Relaxed point defects in PrMg5 (P6/mmm)

Each is one defect in a periodic cell, named by the atoms that it adds and removes. Nearby atoms may have rearranged, and its site needn't be the most stable one. Unless it was free, the lattice is the bulk crystal's, which may come from another functional.

One interstitial As atom (AsMg60Pr12), relaxed in r2SCAN with the lattice free:
73
Lattice="5.0992 8.8321 0 5.0992 -8.832 0.0001 0.002 -0.001 -20.6141" pbc="T T T"
As 5.084 -5.877 -19.83
Mg 5.084 5.9 -19.018
Mg 2.544 -1.455 -18.886
Mg 7.624 -1.455 -18.886
Mg 5.084 2.945 -18.886
Mg 5.084 -3.098 -18.736
Mg 2.39 1.567 -18.736
Mg 7.777 1.567 -18.736
Mg 5.084 0.012 -17.195
Mg 2.692 4.518 -17.189
Mg 7.476 4.518 -17.189
Mg 5.084 8.662 -17.189
Mg 5.084 -5.876 -17.1
Mg 5.084 5.9 -15.742
Mg 5.084 -3.102 -15.554
Mg 2.585 -1.431 -15.596
Mg 7.584 -1.431 -15.596
Mg 2.388 1.568 -15.554
Mg 7.781 1.569 -15.554
Mg 5.084 2.898 -15.596
Mg 5.084 -5.876 -14.136
Pr 5.085 0.011 -13.824
Pr 2.73 4.541 -13.718
Pr 7.438 4.541 -13.718
Pr 5.084 8.618 -13.718
Mg 5.084 -3.043 -12.189
Mg 2.439 1.539 -12.189
Mg 7.73 1.539 -12.189
Mg 2.601 -1.423 -11.86
Mg 7.568 -1.423 -11.86
Mg 5.084 2.879 -11.86
Mg 5.084 5.899 -11.711
Mg 5.085 -5.877 -11.199
Mg 5.084 0.012 -10.375
Mg 2.579 4.454 -10.278
Mg 7.59 4.453 -10.279
Mg 5.083 8.792 -10.278
Mg 5.083 -2.984 -8.883
Mg 2.488 1.511 -8.884
Mg 7.678 1.51 -8.883
Mg 2.531 -1.461 -8.625
Mg 7.634 -1.461 -8.624
Mg 5.083 2.959 -8.625
Mg 5.083 5.9 -8.562
Mg 5.083 -5.876 -8.232
Pr 5.082 0.013 -6.993
Pr 2.581 4.456 -6.869
Pr 7.584 4.456 -6.869
Pr 5.083 8.789 -6.868
Mg 5.083 -2.938 -5.279
Mg 2.528 1.487 -5.278
Mg 7.638 1.487 -5.279
Mg 5.083 -5.876 -5.089
Mg 5.083 5.9 -5.069
Mg 2.555 -1.447 -5.036
Mg 7.61 -1.447 -5.036
Mg 5.083 2.931 -5.036
Mg 7.644 -4.396 -3.479
Mg 5.082 0.013 -3.511
Mg 10.181 -0.002 -3.479
Mg 7.619 4.436 -3.479
Mg 5.082 -5.875 -2.031
Mg 5.082 -2.894 -2.037
Mg 2.565 1.466 -2.037
Mg 7.599 1.466 -2.037
Mg 2.518 -1.468 -1.784
Mg 7.646 -1.467 -1.784
Mg 5.082 2.973 -1.784
Mg 5.082 5.901 -1.803
Pr 5.082 -8.733 -0.071
Pr 2.608 -4.447 -0.071
Pr 7.557 -4.446 -0.071
Pr 5.082 0.013 -0.029
